Relaxed structures: I-42m V3S(101) on Fm-3m Rh(111)

1 cell of V3S(101) on 8 of Rh(111), with [1-1-1] along [2-31]; the film is strained by +3.0% and −0.9% in the plane and −0.6% along its normal. The learned potential PET-MAD placed the film on the substrate, for up to three pairs of terminations. DFT then relaxed up to 6 Å on each side of the interface, with the rest of the substrate held and the rest of the film rigid, and the same atoms of each slab alone.

The interface (48 Rh, 12 S and 36 V atoms), relaxed in r2SCAN+rVV10:
96
Lattice="-1.3416 6.971 0 -6.7078 -2.3237 0 0 0 38.4" pbc="T T F"
Rh -5.364 -1.55 7.373
Rh -6.706 0.774 7.373
Rh -4.022 0.774 7.373
Rh -1.339 0.774 7.373
Rh -5.364 3.098 7.373
Rh -2.681 3.098 7.373
Rh -4.022 5.421 7.373
Rh -1.339 5.421 7.373
Rh -6.707 -0.777 9.512
Rh -4.024 -0.777 9.512
Rh -5.365 1.547 9.512
Rh -2.682 1.547 9.512
Rh -6.707 3.87 9.512
Rh -4.024 3.87 9.512
Rh -1.341 3.87 9.512
Rh -2.682 6.194 9.512
Rh -6.702 -2.319 11.675
Rh -5.36 0.005 11.675
Rh -2.677 0.005 11.675
Rh -6.702 2.328 11.675
Rh -4.019 2.328 11.675
Rh -1.336 2.328 11.675
Rh -5.36 4.652 11.675
Rh -2.677 4.652 11.675
Rh -4.026 0.776 13.834
Rh -5.366 -1.553 13.855
Rh -6.713 0.773 13.854
Rh -1.328 0.768 13.856
Rh -5.368 3.111 13.856
Rh -2.68 3.107 13.861
Rh -4.013 5.438 13.863
Rh -1.353 5.416 13.869
Rh -6.713 -0.799 16.029
Rh -4.015 -0.762 16.013
Rh -2.673 1.526 15.975
Rh -5.364 1.553 15.969
Rh -6.726 3.87 16.012
Rh -4.033 3.916 16.014
Rh -1.358 3.879 16.064
Rh -2.685 6.19 16.122
Rh -5.419 0.01 18.15
Rh -3.951 2.374 18.068
Rh -6.71 2.321 18.192
Rh -1.325 2.316 18.249
Rh -5.485 4.718 18.235
Rh -2.684 -0.015 18.402
Rh -0.044 -0.005 18.405
Rh -2.578 4.674 18.587
S -5.062 1.877 19.864
V -4.246 4.125 20.099
V -4.359 -0.463 20.348
V -2.627 1.773 20.257
V -6.881 0.611 20.4
V -6.838 3.446 20.469
V -2.841 6.392 20.749
S -6.237 -1.488 21.301
V -2.276 4.16 21.724
V -4.416 2.199 22.027
S -3.219 0.19 22.313
V -5.063 4.86 22.3
S -6.765 1.995 22.442
V -1.395 1.561 22.543
V -5.595 0.002 23.027
V -7.6 4.089 23.14
S -3.605 3.633 23.638
V -3.134 5.95 23.798
V -1.35 3.677 24.243
V -3.322 1.298 24.437
V -5.653 2.635 24.471
V -5.76 5.313 24.678
V -0.54 1.169 25.034
S -5.409 0.383 25.323
V -1.21 5.939 25.805
V -3.347 3.949 25.923
V -2.667 -0.415 26.196
S -2.307 1.877 26.537
S -5.646 3.848 26.5
V -7.187 1.016 26.67
V -4.63 1.792 27.029
V -5.224 -1.072 27.155
S -2.632 5.418 27.683
V -0.733 0.76 27.904
V -7.056 3.174 28.236
V -3.132 0.193 28.55
V -2.206 3.175 28.581
V -4.638 4.476 28.584
V -6.179 0.58 29.081
S -4.506 2.098 29.301
V -5.443 -1.575 29.785
V -2.458 5.807 30.007
V -1.275 1.32 30.357
V -6.185 3.183 30.467
V -3.492 0.489 30.724
S -1.055 3.781 30.66
V -3.281 3.214 30.78
S -4.694 5.059 31.06

The strained slab of I-42m V3S(101) alone (12 S and 36 V atoms), relaxed in r2SCAN+rVV10:
48
Lattice="-1.3416 6.971 0 -6.7078 -2.3237 0 0 0 25.6" pbc="T T F"
S -5.006 1.69 7.088
S -6.813 -1.641 7.202
V -4.197 3.949 7.684
V -2.501 1.477 7.824
V -6.818 3.444 8.001
V -4.7 -0.694 8.069
V -6.861 0.525 8.329
V -2.873 6.26 8.478
V -2.218 4.114 9.229
V -4.36 2.168 9.343
V -5.002 4.74 9.733
S -3.289 0.071 9.84
S -6.651 2.209 9.937
V -1.485 1.515 10.116
V -5.607 -0.026 10.452
V -7.586 4.267 10.489
S -3.546 3.574 11.114
V -3.112 5.932 11.327
V -1.269 3.703 11.689
V -3.305 1.286 11.906
V -5.611 2.62 11.952
V -5.741 5.314 12.141
V -0.512 1.172 12.502
S -5.386 0.377 12.793
V -1.187 5.933 13.275
V -3.324 3.943 13.393
V -2.644 -0.421 13.666
S -2.283 1.871 14.006
S -5.623 3.842 13.969
V -7.164 1.01 14.14
V -4.606 1.786 14.499
V -5.201 -1.078 14.624
S -2.609 5.412 15.153
V -0.71 0.754 15.374
V -7.033 3.168 15.705
V -3.109 0.186 16.019
V -2.183 3.169 16.05
V -4.615 4.47 16.054
V -6.156 0.573 16.55
S -4.482 2.092 16.771
V -5.42 -1.581 17.254
V -2.435 5.801 17.477
V -1.252 1.314 17.827
V -6.162 3.177 17.936
S -1.032 3.775 18.13
V -3.469 0.483 18.193
V -3.258 3.208 18.249
S -4.67 5.053 18.53

The interface (48 Rh, 12 S and 36 V atoms), relaxed in r2SCAN+rVV10:
96
Lattice="-1.3416 6.971 0 -6.7078 -2.3237 0 0 0 38.4" pbc="T T F"
Rh -5.364 -1.55 7.218
Rh -6.706 0.774 7.218
Rh -4.022 0.774 7.218
Rh -1.339 0.774 7.218
Rh -5.364 3.098 7.218
Rh -2.681 3.098 7.218
Rh -4.022 5.421 7.218
Rh -1.339 5.421 7.218
Rh -6.707 -0.777 9.357
Rh -4.024 -0.777 9.357
Rh -5.365 1.547 9.357
Rh -2.682 1.547 9.357
Rh -6.707 3.87 9.357
Rh -4.024 3.87 9.357
Rh -1.341 3.87 9.357
Rh -2.682 6.194 9.357
Rh -6.702 -2.319 11.52
Rh -5.36 0.005 11.52
Rh -2.677 0.005 11.52
Rh -6.702 2.328 11.52
Rh -4.019 2.328 11.52
Rh -1.336 2.328 11.52
Rh -5.36 4.652 11.52
Rh -2.677 4.652 11.52
Rh -5.378 -1.552 13.696
Rh -6.723 0.772 13.703
Rh -4.02 0.775 13.7
Rh -1.349 0.779 13.701
Rh -5.374 3.097 13.699
Rh -2.682 3.099 13.702
Rh -4.015 5.423 13.69
Rh -1.335 5.405 13.715
Rh -4.022 -0.79 15.829
Rh -5.4 1.519 15.819
Rh -4.016 3.881 15.848
Rh -6.737 -0.777 15.869
Rh -2.703 1.563 15.887
Rh -6.718 3.849 15.863
Rh -2.681 6.183 15.857
Rh -1.35 3.87 15.991
Rh -6.704 -2.318 18.035
Rh -5.39 -0.019 18.023
Rh -2.682 -0.011 18.02
Rh -4.199 2.327 17.972
Rh -5.42 4.598 18.004
Rh -1.278 2.345 18.217
Rh -2.716 4.59 18.25
Rh -6.787 2.347 18.47
V -3.019 1.773 19.794
V -3.893 -0.826 19.978
V -2.569 6.462 20.095
V -5.823 0.88 20.296
S -3.792 4.163 20.266
V -6.015 3.608 20.544
S -6.072 -1.496 20.578
V -1.511 4.074 20.782
S -2.781 0.39 21.618
V -0.991 1.916 21.745
V -3.877 2.46 22.04
V -4.886 -0.592 22.402
V -3.851 5.104 22.355
V -1.395 6.344 22.474
V -6.358 1.776 22.828
S -5.859 4.108 23.131
V -1.863 3.62 23.607
V -2.552 0.768 23.816
V -6.679 -0.842 24.19
S -2.764 5.678 24.322
S -4.893 0.681 24.354
V -4.436 2.962 24.505
V -5.132 5.585 24.904
V -7.27 3.594 25.033
S -1.709 2.176 25.516
V -6.583 1.37 25.791
V -2.722 4.21 26.167
V -1.48 -0.062 26.326
V -3.796 1.276 26.355
V -5.789 -1.145 26.561
V -5.3 3.609 26.952
S -3.515 -1.012 27.171
V -7.552 3.046 27.783
V -1.452 2.641 27.881
V -5.671 1.065 28.169
S -0.439 0.451 28.293
S -3.805 2.449 28.387
V -3.442 4.765 28.537
V -2.763 0.389 28.926
V -4.906 -1.518 29.042
V -5.505 3.32 29.761
S -7.231 1.706 29.916
V -7.02 -0.596 30.137
V -1.705 6.078 30.168
V -4.623 1.006 30.349
V -2.715 3.112 30.328
V -4.147 5.321 30.681
S -2.236 0.76 31.232

The strained slab of I-42m V3S(101) alone (12 S and 36 V atoms), relaxed in r2SCAN+rVV10:
48
Lattice="-1.3416 6.971 0 -6.7078 -2.3237 0 0 0 25.6" pbc="T T F"
V -3.804 -0.722 7.296
V -3.502 1.992 7.259
S -3.707 4.388 7.254
S -6.007 -1.273 7.487
V -2.277 6.36 7.62
V -5.787 1.159 7.712
V -5.986 3.698 8.106
V -1.593 4.132 8.357
S -2.626 0.479 8.787
V -0.893 1.962 9.049
V -3.906 2.42 9.406
V -4.856 -0.608 9.548
V -3.836 5.12 9.581
V -1.431 6.34 9.858
V -6.356 1.788 10.192
S -5.868 4.125 10.447
V -1.878 3.592 10.961
V -2.543 0.757 11.06
V -6.654 -0.819 11.456
S -4.854 0.667 11.618
S -2.801 5.637 11.624
V -4.437 2.964 11.848
V -5.122 5.597 12.183
V -7.262 3.578 12.335
S -1.701 2.16 12.817
V -6.576 1.354 13.092
V -2.714 4.195 13.469
V -1.472 -0.077 13.628
V -3.789 1.26 13.656
V -5.781 -1.161 13.862
V -5.292 3.594 14.254
S -3.508 -1.027 14.472
V -7.544 3.03 15.085
V -1.444 2.625 15.182
V -5.664 1.049 15.471
S -0.431 0.435 15.594
S -3.797 2.433 15.689
V -3.434 4.75 15.839
V -2.755 0.373 16.227
V -4.899 -1.533 16.343
V -5.498 3.304 17.062
S -7.224 1.691 17.217
V -7.013 -0.611 17.439
V -1.698 6.062 17.469
V -2.707 3.096 17.63
V -4.615 0.99 17.65
V -4.139 5.306 17.983
S -2.228 0.744 18.534
